Relaxed structures from a DFT study of these cases:
- an O vacancy with added F near the interface of amorphous Al2O3 on amorphous In3GaZn2O8
- an O vacancy near the interface of amorphous Al2O3 on amorphous In3GaZn2O8

They can include metastable forms and reference structures, such as a clean host or a free molecule. Learned potentials proposed many of the starting structures, and made any amorphous part.

A periodic cell (Al52Ga10In30O158Zn20), relaxed in r2SCAN:
270
Lattice="11 0 0 0 11 0 0 0 26.1985" pbc="T T T"
O 7.55 9.472 0.232
In 8.236 3.538 0.284
O 5.552 7.084 0.424
In 2.479 3.839 0.528
O 10.936 10.552 0.727
Zn 3.491 0.433 0.777
Ga 5.722 5.239 0.988
O 9.279 5.167 0.994
Zn 7.114 0.22 1.05
O 6.005 3.214 1.092
In 3.538 7.469 1.117
O 1.383 7.756 1.072
In 9.399 9.158 1.099
O 3.851 5.223 1.383
In 0.044 6.178 1.566
O 9.145 2.307 1.695
Zn 10.952 2.813 1.721
O 3.236 9.713 1.688
Zn 1.289 9.622 1.798
O 3.273 2.149 1.874
O 1.072 4.3 2.214
O 9.418 7.537 2.437
O 5.771 0.155 2.461
O 8.673 10.623 2.548
O 0.81 1.185 2.558
O 6.509 5.69 2.688
Zn 8.427 5.734 2.677
In 5.302 2.186 2.761
Ga 10.3 0.277 3.222
O 3.966 7.311 3.162
Zn 4.087 5.225 3.39
Ga 2.328 1.699 3.468
O 0.179 9.603 3.546
In 4.263 9.586 3.535
Zn 8.808 2.795 3.55
O 0.564 6.682 3.681
O 7.103 2.035 3.919
O 9.456 4.568 3.988
O 4.677 3.578 4.172
Ga 10.135 7.868 4.166
O 6.114 8.977 4.183
In 7.235 10.755 4.22
O 3.477 0.475 4.265
In 0.66 4.579 4.338
Zn 2.343 7.232 4.323
O 9.926 1.488 4.543
In 6.383 6.947 4.549
O 2.662 5.394 4.838
O 1.743 2.732 4.888
O 8.51 7.196 5.028
O 2.928 8.851 5.198
Zn 1.134 9.641 5.288
In 6.274 2.93 5.625
O 6.826 5.056 5.65
O 8.725 10.179 5.671
O 10.819 8.24 5.912
Zn 4.242 0.573 6.047
O 6.263 0.557 5.978
In 8.935 5.047 6.056
In 3.117 4.003 6.236
O 0.09 4.949 6.308
O 5.136 6.999 6.265
In 9.183 1.073 6.458
Zn 1.172 1.678 6.503
O 4.468 2.453 6.597
O 8.113 2.996 6.709
O 1.149 10.744 6.837
In 8.83 8.457 6.907
Zn 0.36 6.677 7.05
In 3.877 8.336 7.122
Zn 5.857 5.55 7.31
O 10.597 2.101 7.47
O 4.265 10.372 7.613
O 2.108 2.899 7.74
O 9.341 6.482 7.655
O 1.786 7.827 7.843
In 6.412 10.804 7.989
O 4.166 4.779 8.07
O 7.13 8.785 8.076
Ga 0.924 9.531 8.18
O 8.357 0.592 8.36
In 3.985 2.582 8.699
In 7.789 2.798 8.826
O 10.172 9.197 8.792
O 5.945 1.758 8.876
O 6.829 4.852 8.883
In 0.374 3.065 9.102
Zn 8.626 5.632 9.252
O 4.346 8.101 9.256
O 9.436 3.882 9.692
Zn 2.305 7.533 9.797
O 1.785 9.705 9.818
In 3.921 10.155 9.88
O 3.231 1.127 10.006
In 6.563 8.248 10.03
In 9.268 0.067 10.142
In 4.848 5.206 10.05
O 6.038 10.308 10.215
Ga 10.182 8.068 10.335
O 10.826 1.378 10.359
O 1.86 3.745 10.38
O 8.521 7.226 10.417
O 0.557 6.918 10.588
Zn 1.461 0.466 10.673
O 4.651 3.253 10.707
Zn 5.971 1.606 10.897
O 7.962 1.659 10.855
O 3.22 6.313 11.035
O 6.037 6.486 11.155
O 9.878 9.527 11.517
Ga 3.018 2.737 11.559
In 9.267 2.909 11.837
In 1.455 5.308 11.83
O 3.722 9.521 12.008
Zn 7.915 6.337 12.122
O 2.096 1.29 12.322
In 4.497 7.466 12.288
O 10.882 3.966 12.394
O 7.971 4.487 12.572
O 6.274 8.594 12.587
O 5.296 1.24 12.675
O 2.926 4.074 12.839
Zn 5.514 10.357 12.762
O 10.037 1.383 13.313
Ga 9.937 8.947 13.29
O 8.708 7.548 13.467
Ga 0.856 1.41 13.631
O 0.636 8.348 13.728
In 2.469 9.431 13.655
O 0.914 5.643 13.979
O 3.432 7.481 14.003
Al 10.986 4.186 14.122
Ga 5.881 2.042 14.198
O 5.694 3.885 14.234
Al 7.551 4.173 14.26
Zn 3.86 4.484 14.363
O 7.699 2.372 14.459
In 7.133 8.473 14.54
O 6.342 10.409 14.636
O 1.339 10.919 14.594
O 0.967 2.867 14.748
O 9.427 9.891 14.816
Al 0.768 7.049 14.94
O 9.464 4.455 14.98
In 9.145 1.044 15.217
O 7.301 5.647 15.345
O 3.078 9.332 15.715
O 10.22 7.197 15.844
O 5.242 1.528 15.92
O 4.066 5.717 15.923
Al 8.993 5.904 15.937
Al 3.659 7.586 15.858
O 5.641 7.623 15.914
O 1.94 6.831 16.209
Al 6.145 0.014 16.257
O 3.016 3.483 16.336
Al 9.779 8.907 16.293
Al 1.84 10.472 16.29
Al 5.793 5.789 16.385
Al 1.256 2.605 16.512
O 8.09 8.414 16.589
O 10.417 2.015 16.687
Al 2.403 5.161 16.741
O 7.822 0.336 16.779
O 2.066 1.094 16.899
O 0.304 9.644 16.94
Al 4.537 2.795 16.99
O 0.668 4.272 17.092
O 5.743 4.111 17.232
Al 9.792 3.509 17.42
O 5.512 9.796 17.355
O 8.901 5.085 17.506
Al 6.55 8.237 17.459
O 8.056 2.795 17.803
O 3.901 7.703 17.88
O 6.644 6.348 17.954
Al 7.289 4.368 18.095
O 2.599 10.183 18.2
Al 7.903 1.145 18.351
Al 4.125 9.373 18.354
O 4.2 1.935 18.484
O 2.578 5.277 18.504
Al 2.522 1.058 18.742
Al 0.87 9.527 18.678
O 1.435 2.527 18.836
Al 2.82 6.927 19.04
Al 1.124 4.32 19.089
O 6.469 0.541 19.206
O 10.171 3.422 19.216
O 1.366 7.896 19.165
O 6.87 8.517 19.212
O 10.18 9.016 19.28
O 9.328 0.802 19.355
O 0.8 0.162 19.513
Al 10.876 1.791 19.533
O 0.027 5.663 19.497
Al 7.224 6.807 19.65
O 7.54 4.59 19.855
Al 10.679 7.364 19.894
Al 5.037 1.418 19.998
Al 9.419 4.961 20
O 8.92 6.737 20.039
O 4.57 9.431 20.084
Al 6.357 9.908 20.308
Al 9.478 10.276 20.269
O 3.309 0.802 20.47
O 3.535 6.715 20.655
O 6.018 6.266 20.838
O 1.803 4.251 20.931
O 5.909 2.743 20.957
O 7.965 10.18 21.083
Al 6.191 4.524 21.238
O 0.393 1.843 21.273
Al 0.974 0.107 21.389
O 2.025 9.662 21.395
O 5.562 0.284 21.468
Al 3.752 10.294 21.516
Al 2.955 5.388 21.643
O 0.165 7.348 21.605
O 9.771 4.612 21.729
Al 4.984 7.445 21.696
O 10.42 10.31 21.728
O 6.256 8.681 21.969
Al 1.319 3.021 22.121
O 4.361 4.457 22.209
Al 6.455 1.617 22.278
Al 1.72 8.098 22.336
Al 0.166 5.716 22.476
O 3.654 8.401 22.582
Al 7.63 9.492 22.658
O 8.146 2.081 22.757
O 7.19 4.702 22.774
O 1.963 6.283 22.794
Al 8.734 3.799 22.911
O 2.688 2.327 23.05
O 1.064 0.22 23.231
O 0.673 4.07 23.338
O 3.902 10.871 23.371
Al 4.102 3.269 23.485
O 5.2 6.626 23.488
O 9.083 8.953 23.533
Al 10.666 10.011 23.473
O 5.562 2.271 23.695
O 7.044 10.924 23.675
Al 2.517 0.769 23.926
O 0.832 8.612 23.918
O 10.204 6.031 23.955
Al 6.593 5.747 24.09
Al 4.179 7.888 24.174
Al 8.354 1.113 24.278
Al 5.343 10.779 24.396
Al 9.322 7.44 24.452
O 9.938 0.401 24.615
O 9.283 3.626 24.594
O 7.589 7.106 24.741
Al 10.915 4.372 24.894
O 5.338 9.068 24.857
O 3.974 3.4 25.261
O 2.922 7.555 25.289
Al 1.099 7.487 25.409
O 6.504 4.646 25.471
O 2.082 0.665 25.608
Al 5.625 2.518 25.594
O 7.438 1.704 25.678
O 5.059 0.768 25.838
Al 0.312 0.888 25.787
O 1.001 5.506 25.836
Al 6.583 8.198 25.781
O 0.484 2.765 25.949
O 10.263 7.805 25.885
